Relaxed crystal structures

Ca16Y31AlO64 (R-3m), relaxed in r2SCAN:
{"group": "R-3m", "cell": {"a": 13.557, "c": 32.962}, "sites": [["Al", "3a", 0, 0, 0], ["Y", "3b", 0, 0, 0.5], ["Y", "9e", 0.5, 0, 0], ["Y", "9d", 0.5, 0, 0.5], ["Y", "18h", 0.9174, 0.0826, 0.0797], ["Y", "18h", 0.9167, 0.0833, 0.5835], ["Y", "36i", 0.4169, 0.0836, 0.0834], ["Ca", "6c", 0, 0, 0.1855], ["Ca", "6c", 0, 0, 0.6878], ["Ca", "18h", 0.5002, 0.4998, 0.188], ["Ca", "18h", 0.4978, 0.5022, 0.6875], ["O", "6c", 0, 0, 0.1159], ["O", "6c", 0, 0, 0.6187], ["O", "18h", 0.5, 0.5, 0.1189], ["O", "18h", 0.5011, 0.4989, 0.6191], ["O", "18h", 0.0684, 0.9316, 0.0371], ["O", "18h", 0.0748, 0.9252, 0.5439], ["O", "18h", 0.5747, 0.4253, 0.0439], ["O", "18h", 0.575, 0.425, 0.5433], ["O", "36i", 0.5758, 0.9254, 0.0438], ["O", "36i", 0.5729, 0.923, 0.545]]}

NaCa15Y31GeO64 (R3m), relaxed in r2SCAN:
{"group": "R3m", "cell": {"a": 13.563, "c": 33.007}, "sites": [["Ge", "3a", 0, 0, 0], ["Na", "3a", 0, 0, 0.186], ["Y", "3a", 0, 0, 0.5001], ["Y", "9b", 0.5001, 0.4999, 0], ["Y", "9b", 0.5005, 0.4995, 0.5003], ["Y", "9b", 0.9171, 0.0829, 0.0811], ["Y", "9b", 0.0834, 0.9166, 0.9192], ["Y", "9b", 0.9167, 0.0833, 0.5837], ["Y", "9b", 0.0833, 0.9167, 0.4166], ["Y", "18c", 0.4174, 0.084, 0.0834], ["Y", "18c", 0.5822, 0.9154, 0.9165], ["Ca", "3a", 0, 0, 0.8143], ["Ca", "3a", 0, 0, 0.6878], ["Ca", "3a", 0, 0, 0.3116], ["Ca", "9b", 0.4997, 0.5003, 0.1879], ["Ca", "9b", 0.4991, 0.5009, 0.8125], ["Ca", "9b", 0.4988, 0.5012, 0.6872], ["Ca", "9b", 0.5013, 0.4987, 0.3129], ["O", "3a", 0, 0, 0.1131], ["O", "3a", 0, 0, 0.8843], ["O", "3a", 0, 0, 0.6189], ["O", "3a", 0, 0, 0.3812], ["O", "9b", 0.5, 0.5, 0.1188], ["O", "9b", 0.5004, 0.4996, 0.8814], ["O", "9b", 0.5002, 0.4998, 0.6194], ["O", "9b", 0.4991, 0.5009, 0.3809], ["O", "9b", 0.0675, 0.9325, 0.0356], ["O", "9b", 0.9327, 0.0673, 0.9639], ["O", "9b", 0.0747, 0.9253, 0.544], ["O", "9b", 0.925, 0.075, 0.4562], ["O", "9b", 0.5748, 0.4252, 0.0439], ["O", "9b", 0.4256, 0.5744, 0.9565], ["O", "9b", 0.5711, 0.4289, 0.5443], ["O", "9b", 0.4249, 0.5751, 0.4566], ["O", "18c", 0.5759, 0.9254, 0.0439], ["O", "18c", 0.4244, 0.0752, 0.9565], ["O", "18c", 0.5723, 0.9211, 0.5452], ["O", "18c", 0.4269, 0.077, 0.4547]]}

NaCa15Y31GeO64 (Cm), relaxed in r2SCAN:
{"group": "Cm", "cell": {"a": 23.5, "b": 13.564, "c": 13.498, "beta": 125.46}, "sites": [["Ge", "2a", -0.0003, 0, 0.0007], ["Na", "2a", 0.1869, 0, 0.0599], ["Y", "2a", 0.5002, 0, 0.4998], ["Y", "2a", 0.5, 0, -0.0001], ["Y", "4b", 0.2502, 0.2494, 0.001], ["Y", "2a", 0.0001, 0, 0.5011], ["Y", "4b", 0.2496, 0.2498, 0.4993], ["Y", "2a", 0.9976, 0, 0.2431], ["Y", "2a", 0.0043, 0, 0.7606], ["Y", "4b", 0.1222, 0.1244, 0.2402], ["Y", "4b", 0.8774, 0.125, 0.757], ["Y", "2a", 0.5004, 0, 0.7504], ["Y", "2a", 0.4998, 0, 0.2498], ["Y", "4b", 0.6254, 0.1249, 0.7505], ["Y", "4b", 0.3743, 0.1248, 0.249], ["Y", "4b", 0.2504, 0.2498, 0.2494], ["Y", "4b", 0.7496, 0.2502, 0.7498], ["Y", "4b", 0.8749, 0.1251, 0.2507], ["Y", "4b", 0.1256, 0.1242, 0.7513], ["Y", "4b", 0.1253, 0.3754, 0.2502], ["Y", "4b", 0.8747, 0.3755, 0.7497], ["Ca", "2a", 0.1857, 0, 0.5568], ["Ca", "2a", 0.8143, 0, 0.4428], ["Ca", "2a", 0.6877, 0, 0.0633], ["Ca", "2a", 0.3116, 0, 0.9374], ["Ca", "2a", 0.6877, 0, 0.5635], ["Ca", "2a", 0.3116, 0, 0.434], ["Ca", "4b", 0.9382, 0.2504, 0.5641], ["Ca", "4b", 0.062, 0.25, 0.4363], ["Ca", "2a", 0.8144, 0, 0.9396], ["Ca", "4b", 0.4375, 0.2515, 0.061], ["Ca", "4b", 0.563, 0.2534, 0.9389], ["O", "2a", 0.1159, 0, 0.3471], ["O", "2a", 0.8841, 0, 0.6526], ["O", "2a", 0.6187, 0, 0.8562], ["O", "2a", 0.3819, 0, 0.1441], ["O", "2a", 0.619, 0, 0.3566], ["O", "2a", 0.381, 0, 0.6429], ["O", "4b", 0.8695, 0.2493, 0.3579], ["O", "4b", 0.1313, 0.2504, 0.6432], ["O", "2a", 0.1178, 0, 0.8503], ["O", "2a", 0.8806, 0, 0.144], ["O", "4b", 0.3685, 0.2489, 0.8563], ["O", "4b", 0.6312, 0.2483, 0.1429], ["O", "2a", 0.0993, 0, 0.1073], ["O", "2a", 0.8964, 0, 0.892], ["O", "4b", 0.001, 0.102, 0.1086], ["O", "4b", 0.9966, 0.1017, 0.8913], ["O", "2a", 0.6189, 0, 0.6317], ["O", "2a", 0.382, 0, 0.3693], ["O", "4b", 0.5067, 0.1121, 0.632], ["O", "4b", 0.4941, 0.1122, 0.3688], ["O", "2a", 0.6185, 0, 0.1315], ["O", "2a", 0.3813, 0, 0.8684], ["O", "4b", 0.7568, 0.1367, 0.1321], ["O", "4b", 0.2439, 0.1385, 0.8681], ["O", "2a", 0.1181, 0, 0.6289], ["O", "2a", 0.8822, 0, 0.3708], ["O", "4b", 0.2559, 0.1378, 0.6296], ["O", "4b", 0.744, 0.1374, 0.3707], ["O", "4b", 0.3698, 0.2515, 0.1317], ["O", "4b", 0.6311, 0.2498, 0.8684], ["O", "4b", 0.7588, 0.3572, 0.1342], ["O", "4b", 0.2444, 0.3632, 0.8682], ["O", "4b", 0.0066, 0.387, 0.1311], ["O", "4b", 0.9936, 0.3864, 0.8686], ["O", "4b", 0.87, 0.2475, 0.6351], ["O", "4b", 0.1296, 0.2471, 0.3641], ["O", "4b", 0.2588, 0.3641, 0.6349], ["O", "4b", 0.7409, 0.3636, 0.365], ["O", "4b", 0.506, 0.3883, 0.6354], ["O", "4b", 0.4939, 0.3889, 0.3656]]}

Ca16Y31CoO64 (R-3m), relaxed in r2SCAN:
{"group": "R-3m", "cell": {"a": 13.564, "c": 32.921}, "sites": [["Co", "3a", 0, 0, 0], ["Y", "3b", 0, 0, 0.5], ["Y", "9e", 0.5, 0, 0], ["Y", "9d", 0.5, 0, 0.5], ["Y", "18h", 0.9174, 0.0826, 0.079], ["Y", "18h", 0.9167, 0.0833, 0.5834], ["Y", "36i", 0.417, 0.0836, 0.0835], ["Ca", "6c", 0, 0, 0.185], ["Ca", "6c", 0, 0, 0.688], ["Ca", "18h", 0.5004, 0.4996, 0.1882], ["Ca", "18h", 0.4986, 0.5014, 0.6873], ["O", "6c", 0, 0, 0.1153], ["O", "6c", 0, 0, 0.6188], ["O", "18h", 0.5, 0.5, 0.119], ["O", "18h", 0.5015, 0.4985, 0.6192], ["O", "18h", 0.0695, 0.9305, 0.037], ["O", "18h", 0.0749, 0.9251, 0.5439], ["O", "18h", 0.5747, 0.4253, 0.0438], ["O", "18h", 0.5751, 0.4249, 0.5432], ["O", "36i", 0.5756, 0.9254, 0.0438], ["O", "36i", 0.5727, 0.9229, 0.5452]]}
